Relaxed crystal structures

CuRe2O6 (Immm), relaxed in r2SCAN:
{"group": "Immm", "cell": {"a": 7.417, "b": 7.41, "c": 7.307}, "sites": [["Cu", "2c", 0.5, 0.5, 0], ["Cu", "2d", 0.5, 0, 0.5], ["Re", "8k", 0.25, 0.25, 0.25], ["O", "8l", 0, 0.3104, 0.1962], ["O", "8m", 0.1856, 0, 0.3029], ["O", "8n", 0.2833, 0.2013, 0]]}

Cu2Re3O9 (P6/mmm), relaxed in r2SCAN:
{"group": "P6/mmm", "cell": {"a": 7.439, "c": 3.927}, "sites": [["Re", "3f", 0.5, 0, 0], ["O", "3g", 0.5, 0, 0.5], ["O", "6l", 0.2129, 0.4258, 0], ["Cu", "2d", "1/3", "2/3", 0.5]]}

La3Cu2O6 (I4/mmm), relaxed in r2SCAN:
{"group": "I4/mmm", "cell": {"a": 4.027, "c": 19.109}, "sites": [["La", "2b", 0, 0, 0.5], ["La", "4e", 0, 0, 0.3161], ["Cu", "4e", 0, 0, 0.0822], ["O", "8g", 0, 0.5, 0.083], ["O", "4d", 0, 0.5, 0.25]]}

Nd7Cu8O16 (I4/mmm), relaxed in r2SCAN:
{"group": "I4/mmm", "cell": {"a": 11.182, "c": 6.523}, "sites": [["Nd", "2b", 0, 0, 0.5], ["Nd", "4c", 0, 0.5, 0], ["Nd", "8h", 0.2405, 0.2405, 0], ["Cu", "16n", 0, 0.2458, 0.2578], ["O", "16m", 0.1338, 0.1338, 0.2762], ["O", "16k", 0.1227, 0.6227, 0.25]]}

Y3Cu2O6 (I4/mmm), relaxed in r2SCAN:
{"group": "I4/mmm", "cell": {"a": 3.893, "c": 17.697}, "sites": [["Y", "2b", 0, 0, 0.5], ["Y", "4e", 0, 0, 0.3133], ["Cu", "4e", 0, 0, 0.0822], ["O", "8g", 0, 0.5, 0.0833], ["O", "4d", 0, 0.5, 0.25]]}

Sm3Cu2O6 (I4/mmm), relaxed in r2SCAN:
{"group": "I4/mmm", "cell": {"a": 3.945, "c": 18.235}, "sites": [["Sm", "2b", 0, 0, 0.5], ["Sm", "4e", 0, 0, 0.3148], ["Cu", "4e", 0, 0, 0.0821], ["O", "8g", 0, 0.5, 0.0833], ["O", "4d", 0, 0.5, 0.25]]}
